Relaxed crystal structures

SrMnHf2O6 (Pmc21), relaxed in r2SCAN+U:
{"group": "Pmc2_1", "cell": {"a": 8.032, "b": 5.589, "c": 5.68}, "sites": [["Sr", "2a", 0, 0.733, 0.04], ["Mn", "2b", 0.5, 0.7374, 0.9858], ["Hf", "4c", 0.2579, 0.2481, 0.0015], ["O", "2a", 0, 0.829, 0.4846], ["O", "2b", 0.5, 0.6347, 0.5546], ["O", "4c", 0.2082, 0.4571, 0.2886], ["O", "4c", 0.3095, 0.072, 0.675]]}

SrMnHf2O6 (R3), relaxed in r2SCAN+U:
{"group": "R3", "cell": {"a": 5.601, "c": 14.332}, "sites": [["Mn", "3a", 0, 0, 0.29], ["Sr", "3a", 0, 0, 0.7629], ["Hf", "3a", 0, 0, 0.0021], ["Hf", "3a", 0, 0, 0.5071], ["O", "9b", 0.3827, 0.0047, 0.2472], ["O", "9b", 0.9847, 0.5611, 0.743]]}

SrMnHf2O6 (Pmn21), relaxed in r2SCAN+U:
{"group": "Pmn2_1", "cell": {"a": 7.95, "b": 5.752, "c": 5.568}, "sites": [["Sr", "2a", 0, 0.782, 0.985], ["Mn", "2a", 0, 0.2946, 0.5213], ["Hf", "4b", 0.2509, 0.7496, 0.4951], ["O", "2a", 0, 0.2284, 0.1325], ["O", "2a", 0, 0.7105, 0.4108], ["O", "4b", 0.1901, 0.0521, 0.6866], ["O", "4b", 0.1918, 0.5191, 0.7637]]}

SrMnHf2O6 (Cmcm), relaxed in r2SCAN+U:
{"group": "Cmcm", "cell": {"a": 7.962, "b": 7.868, "c": 8.127}, "sites": [["Sr", "4c", 0, 0.0168, 0.25], ["Mn", "4c", 0, 0.5148, 0.25], ["Hf", "8d", 0.25, 0.25, 0], ["O", "8e", 0.1846, 0, 0], ["O", "8f", 0, 0.3123, 0.0701], ["O", "8g", 0.1842, 0.7201, 0.25]]}

SrMgHf2O6 (Cmcm), relaxed in r2SCAN+U:
{"group": "Cmcm", "cell": {"a": 7.928, "b": 7.802, "c": 8.108}, "sites": [["Sr", "4c", 0, 0.0192, 0.25], ["Mg", "4c", 0, 0.5165, 0.25], ["Hf", "8d", 0.25, 0.25, 0], ["O", "8e", 0.181, 0, 0], ["O", "8f", 0, 0.3188, 0.0729], ["O", "8g", 0.1819, 0.7134, 0.25]]}

SrMnHf2O6 (Pmc21), relaxed in r2SCAN+U:
{"group": "Pmc2_1", "cell": {"a": 8.054, "b": 5.604, "c": 5.804}, "sites": [["Sr", "2a", 0, 0.2318, 0], ["Mn", "2b", 0.5, 0.217, 0.0571], ["Hf", "4c", 0.2531, 0.2542, 0.4698], ["O", "2a", 0, 0.3296, 0.4379], ["O", "2b", 0.5, 0.1353, 0.4415], ["O", "4c", 0.2057, 0.0356, 0.7365], ["O", "4c", 0.2995, 0.436, 0.1441]]}

SrMnHf2O6 (Pmc21), relaxed in r2SCAN:
{"group": "Pmc2_1", "cell": {"a": 8.046, "b": 5.593, "c": 5.805}, "sites": [["Sr", "2a", 0, 0.2315, 0], ["Mn", "2b", 0.5, 0.2169, 0.0588], ["Hf", "4c", 0.2534, 0.2539, 0.4695], ["O", "2a", 0, 0.3301, 0.4373], ["O", "2b", 0.5, 0.1323, 0.4409], ["O", "4c", 0.205, 0.0357, 0.736], ["O", "4c", 0.301, 0.4352, 0.1429]]}
